Relaxed point defects in BaBi2O4 (C2/m)

Each is one defect in a periodic cell, named by the atoms that it adds and removes. Nearby atoms may have rearranged, and its site needn't be the most stable one. Unless it was free, the lattice is the bulk crystal's, which may come from another functional.

Ta in place of one Bi atom (Ba8Bi15O32Ta, charge +2), loosely relaxed in r2SCAN+rVV10:
56
Lattice="0.4876 -8.8505 -6.0565 -0.4876 -8.8505 6.0565 -9.3063 -2.2126 -6.5615" pbc="T T T"
Ba -3.828 -8.858 -7.915
Bi -7.217 -6.75 -7.819
Bi -7.234 -15.405 -7.554
Bi -7.198 -11.132 -7.574
O -5.217 -6.6 -7.448
O -5.182 -11.06 -7.303
O -7.282 -8.775 -6.94
O -7.27 -13.268 -6.835
O -7.673 -6.245 -5.769
O -7.715 -2.598 -5.737
O -1.216 -11.069 -5.462
O -7.8 -15.558 -5.433
O -7.764 -10.977 -5.448
O -3.527 -8.88 -5.279
O -3.516 -13.243 -5.196
Bi -8.063 -8.838 -4.96
Bi -8.071 -17.706 -4.939
Bi -1.533 -8.826 -4.905
Bi -8.149 -13.267 -4.788
Ba -4.875 -6.628 -4.779
Ba -4.891 -15.47 -4.651
Ba -4.903 -11.063 -4.657
Bi -8.133 -4.44 -4.686
O -6.369 -17.753 -3.804
O -6.377 -8.79 -3.802
O -6.418 -13.279 -3.704
O -6.339 -4.424 -3.706
O -2.853 -15.519 -2.743
O -2.91 -11.02 -2.717
O -2.934 -6.637 -2.737
O -2.589 -2.213 -2.661
O -9.303 -13.284 -2.365
Ba -4.263 -13.272 -1.877
Ba -4.384 -8.837 -1.806
Ba -4.333 -4.448 -1.8
Bi -7.741 -10.959 -1.731
Bi -1.157 -15.498 -1.605
Bi -1.183 -11.031 -1.626
Bi -1.213 -6.641 -1.633
O -5.75 -11.141 -1.342
Ta -1.291 -2.219 -1.335
O -5.716 -6.625 -1.198
O -1.448 -13.306 -1.059
O -1.478 -17.913 -0.98
O -1.495 -8.809 -1.049
O -1.494 -4.225 -0.983
O -7.784 -8.925 -0.864
O -1.912 -15.535 0.378
O -1.942 -11.055 0.371
O -1.94 -6.591 0.362
O -4.001 -13.266 0.782
O -4.028 -8.863 0.846
Bi -1.984 -13.253 1.066
Bi -2.006 -8.853 1.085
Bi -1.996 -4.468 1.155
Ba -5.386 -11.091 1.294

Ta in place of one Bi atom (Ba8Bi15O32Ta), loosely relaxed in r2SCAN+rVV10:
56
Lattice="0.4876 -8.8505 -6.0565 -0.4876 -8.8505 6.0565 -9.3063 -2.2126 -6.5615" pbc="T T T"
Ba -3.899 -8.766 -7.878
Bi -7.184 -11.184 -7.679
Bi -7.225 -15.424 -7.636
Bi -7.302 -6.71 -7.545
O -5.156 -11.034 -7.421
O -5.274 -6.598 -7.252
O -7.402 -8.858 -6.986
O -7.112 -13.281 -6.925
O -7.671 -15.455 -5.507
O -7.641 -11.062 -5.549
O -1.311 -11.054 -5.547
O -7.76 -6.714 -5.438
O -3.488 -13.251 -5.279
O -3.506 -8.868 -5.253
O -7.76 -2.084 -5.295
Bi -8.047 -13.264 -4.855
Bi -8.036 -8.924 -4.904
Bi -1.503 -8.844 -4.92
Bi -8.034 -4.421 -4.949
Bi -8.058 -17.603 -4.844
Ba -4.873 -15.455 -4.736
Ba -4.893 -11.086 -4.748
Ba -4.897 -6.644 -4.644
O -6.27 -17.601 -3.814
O -6.276 -8.891 -3.845
O -6.293 -4.431 -3.765
O -6.32 -13.269 -3.728
O -9.565 -13.265 -2.776
O -2.925 -15.474 -2.704
O -2.884 -11.088 -2.738
O -2.902 -6.659 -2.714
O -2.786 -2.194 -2.669
Ba -4.36 -13.26 -1.802
Ba -4.372 -8.922 -1.828
Ba -4.376 -4.475 -1.843
Bi -1.133 -11.078 -1.662
Bi -1.167 -15.499 -1.635
Bi -1.167 -6.647 -1.629
Bi -7.829 -11.084 -1.37
Ta -1.404 -2.205 -1.449
O -5.688 -6.707 -1.32
O -5.778 -11.088 -1.16
O -1.447 -13.314 -1.065
O -1.45 -8.823 -1.074
O -1.485 -17.901 -1.018
O -1.483 -4.206 -1.029
O -7.986 -8.842 -0.878
O -1.88 -15.544 0.366
O -1.899 -11.065 0.37
O -1.877 -6.579 0.371
O -3.979 -13.257 0.843
O -3.974 -8.857 0.812
Bi -1.957 -13.256 1.064
Bi -1.956 -8.877 1.055
Bi -1.973 -4.415 1.122
Ba -5.401 -11.044 1.437

Ta in place of one Bi atom (Ba8Bi15O32Ta, charge +1, atomic moments summing to 0.7 μB), loosely relaxed in r2SCAN+rVV10:
56
Lattice="0.4876 -8.8505 -6.0565 -0.4876 -8.8505 6.0565 -9.3063 -2.2126 -6.5615" pbc="T T T"
Ba -3.847 -8.813 -7.898
Bi -7.252 -6.857 -7.696
Bi -7.214 -15.352 -7.616
Bi -7.18 -11.197 -7.634
O -5.148 -11.058 -7.403
O -5.258 -6.617 -7.32
O -7.305 -8.908 -6.97
O -7.128 -13.271 -6.823
O -7.738 -6.649 -5.597
O -7.755 -2.19 -5.557
O -7.729 -15.486 -5.48
O -1.282 -11.059 -5.503
O -7.695 -11.048 -5.499
O -3.501 -13.251 -5.263
O -3.529 -8.869 -5.263
Bi -8.072 -17.648 -4.911
Bi -8.06 -8.893 -4.939
Bi -1.527 -8.822 -4.912
Bi -8.057 -4.432 -4.931
Bi -8.078 -13.267 -4.785
Ba -4.891 -15.454 -4.718
Ba -4.898 -11.086 -4.727
Ba -4.914 -6.655 -4.687
O -6.347 -17.649 -3.787
O -6.36 -8.889 -3.78
O -6.338 -13.276 -3.706
O -6.367 -4.434 -3.719
O -2.91 -15.479 -2.725
O -2.906 -11.066 -2.724
O -2.892 -6.659 -2.744
O -2.633 -2.201 -2.686
O -9.368 -13.265 -2.455
Ba -4.344 -13.264 -1.821
Ba -4.361 -8.879 -1.817
Ba -4.315 -4.458 -1.84
Bi -1.185 -15.477 -1.622
Bi -1.165 -11.069 -1.645
Bi -7.77 -10.846 -1.604
Bi -1.183 -6.662 -1.621
Ta -1.326 -2.208 -1.373
O -5.681 -6.651 -1.298
O -5.777 -11.092 -1.223
O -1.484 -13.307 -1.055
O -1.485 -8.827 -1.058
O -1.491 -17.899 -0.997
O -1.48 -4.217 -1.005
O -7.85 -8.786 -0.899
O -1.92 -15.532 0.369
O -1.932 -11.066 0.373
O -1.921 -6.593 0.366
O -4.022 -13.262 0.847
O -4.013 -8.868 0.838
Bi -1.996 -13.254 1.078
Bi -1.991 -8.881 1.075
Bi -1.988 -4.448 1.134
Ba -5.418 -11.055 1.391

Ta in place of one Bi atom (Ba8Bi15O32Ta, charge +2), loosely relaxed in HSE06:
56
Lattice="0.4876 -8.8505 -6.0565 -0.4876 -8.8505 6.0565 -9.3063 -2.2126 -6.5615" pbc="T T T"
Ba -3.843 -8.866 -7.91
Bi -7.234 -6.763 -7.769
Bi -7.246 -15.403 -7.52
Bi -7.206 -11.129 -7.543
O -5.246 -6.612 -7.431
O -5.206 -11.063 -7.283
O -7.331 -8.77 -6.925
O -7.321 -13.266 -6.846
O -7.668 -6.226 -5.744
O -7.717 -2.62 -5.708
O -1.197 -11.07 -5.452
O -7.789 -15.554 -5.419
O -7.746 -10.978 -5.438
O -3.498 -8.875 -5.299
O -3.489 -13.248 -5.21
Bi -8.044 -17.68 -4.905
Bi -8.033 -8.861 -4.931
Bi -1.514 -8.816 -4.943
Bi -8.12 -13.263 -4.786
Ba -4.841 -6.624 -4.787
Ba -4.856 -15.476 -4.65
Ba -4.866 -11.059 -4.657
Bi -8.096 -4.442 -4.641
O -6.325 -17.757 -3.839
O -6.373 -13.278 -3.762
O -6.332 -8.782 -3.84
O -6.294 -4.426 -3.724
O -2.903 -15.528 -2.7
O -2.973 -11.018 -2.676
O -2.979 -6.629 -2.694
O -2.613 -2.217 -2.639
O -9.325 -13.287 -2.382
Ba -4.307 -13.271 -1.881
Ba -4.413 -8.827 -1.804
Ba -4.35 -4.449 -1.783
Bi -1.221 -11.029 -1.665
Bi -7.768 -10.949 -1.678
Bi -1.19 -15.495 -1.625
Bi -1.242 -6.644 -1.647
O -5.787 -11.129 -1.324
Ta -1.298 -2.221 -1.326
O -5.745 -6.617 -1.172
O -1.464 -13.305 -1.097
O -1.504 -8.81 -1.081
O -1.483 -17.911 -0.985
O -1.506 -4.23 -0.985
O -7.836 -8.93 -0.845
O -1.891 -11.056 0.344
O -1.869 -15.527 0.367
O -1.9 -6.601 0.354
O -3.977 -13.261 0.751
O -4 -8.872 0.817
Bi -1.969 -13.243 1.015
Bi -1.991 -8.865 1.04
Bi -1.98 -4.479 1.121
Ba -5.361 -11.094 1.279

Ta in place of one Bi atom (Ba8Bi15O32Ta, charge +1, atomic moments summing to 0.7 μB), loosely relaxed in HSE06:
56
Lattice="0.4876 -8.8505 -6.0565 -0.4876 -8.8505 6.0565 -9.3063 -2.2126 -6.5615" pbc="T T T"
Ba -3.873 -8.814 -7.893
Bi -7.224 -15.36 -7.58
Bi -7.187 -11.188 -7.602
Bi -7.274 -6.86 -7.633
O -5.169 -11.062 -7.385
O -5.289 -6.623 -7.296
O -7.335 -8.902 -6.948
O -7.173 -13.27 -6.837
O -7.714 -15.484 -5.467
O -1.266 -11.059 -5.497
O -7.673 -11.049 -5.487
O -7.732 -6.657 -5.549
O -7.754 -2.183 -5.509
O -3.481 -13.256 -5.283
O -3.506 -8.863 -5.283
Bi -1.515 -8.813 -4.951
Bi -8.039 -17.638 -4.884
Bi -8.025 -8.903 -4.909
Bi -8.026 -4.434 -4.903
Bi -8.044 -13.265 -4.793
Ba -4.857 -15.462 -4.721
Ba -4.865 -11.081 -4.726
Ba -4.883 -6.651 -4.692
O -6.302 -17.651 -3.819
O -6.293 -13.277 -3.758
O -6.311 -8.886 -3.81
O -6.319 -4.431 -3.757
O -2.96 -15.486 -2.682
O -2.971 -11.064 -2.686
O -2.937 -6.655 -2.703
O -2.658 -2.201 -2.675
O -9.396 -13.264 -2.47
Ba -4.389 -13.263 -1.82
Ba -4.392 -8.873 -1.812
Ba -4.337 -4.46 -1.836
Bi -1.207 -11.069 -1.685
Bi -1.221 -15.474 -1.64
Bi -1.213 -6.667 -1.639
Bi -7.794 -10.846 -1.54
Ta -1.339 -2.207 -1.371
O -5.706 -6.643 -1.278
O -5.81 -11.085 -1.198
O -1.501 -13.306 -1.09
O -1.494 -8.829 -1.092
O -1.511 -17.896 -1.005
O -1.499 -4.22 -1.015
O -7.877 -8.793 -0.876
O -1.881 -11.066 0.342
O -1.88 -15.525 0.359
O -1.882 -6.601 0.354
O -3.994 -13.257 0.819
O -3.98 -8.876 0.81
Bi -1.979 -13.245 1.031
Bi -1.97 -8.892 1.029
Bi -1.979 -4.457 1.094
Ba -5.389 -11.056 1.384

Ta in place of one Bi atom (Ba8Bi15O32Ta), loosely relaxed in HSE06:
56
Lattice="0.4876 -8.8505 -6.0565 -0.4876 -8.8505 6.0565 -9.3063 -2.2126 -6.5615" pbc="T T T"
O -7.262 -10.929 -11.307
Ba -3.929 -8.765 -7.874
Bi -7.242 -15.43 -7.596
Bi -7.195 -11.173 -7.643
Bi -7.324 -6.71 -7.49
O -5.181 -11.035 -7.405
O -5.307 -6.604 -7.233
O -7.432 -8.846 -6.966
O -7.157 -13.277 -6.932
O -7.657 -15.449 -5.486
O -7.622 -11.057 -5.533
O -1.284 -11.057 -5.54
O -7.749 -6.713 -5.4
O -3.468 -13.255 -5.3
O -3.482 -8.865 -5.275
Bi -1.491 -8.839 -4.961
Bi -8.01 -13.26 -4.858
Bi -8.005 -8.925 -4.884
Bi -8.006 -4.419 -4.911
Bi -8.026 -17.598 -4.82
Ba -4.837 -15.463 -4.74
Ba -4.861 -11.082 -4.749
Ba -4.867 -6.639 -4.65
O -6.233 -8.89 -3.883
O -6.226 -17.6 -3.848
O -6.271 -13.267 -3.778
O -6.237 -4.43 -3.802
O -9.594 -13.268 -2.785
O -2.973 -15.48 -2.658
O -2.95 -11.087 -2.698
O -2.949 -6.656 -2.672
O -2.815 -2.197 -2.65
Ba -4.404 -13.259 -1.799
Ba -4.41 -8.919 -1.823
Ba -4.403 -4.478 -1.841
Bi -1.202 -15.496 -1.65
Bi -1.176 -11.079 -1.701
Bi -1.199 -6.651 -1.648
Ta -1.417 -2.206 -1.447
Bi -7.853 -11.085 -1.307
O -5.718 -6.703 -1.3
O -1.46 -13.314 -1.101
O -5.815 -11.084 -1.134
O -1.46 -8.826 -1.109
O -1.508 -17.901 -1.03
O -1.505 -4.21 -1.04
O -8.015 -8.847 -0.85
O -1.845 -11.067 0.338
O -1.84 -15.539 0.355
O -1.837 -6.587 0.357
O -3.944 -13.256 0.814
O -3.939 -8.866 0.784
Bi -1.934 -13.25 1.016
Bi -1.932 -8.887 1.007
Bi -1.963 -4.425 1.081
Ba -5.371 -11.048 1.435
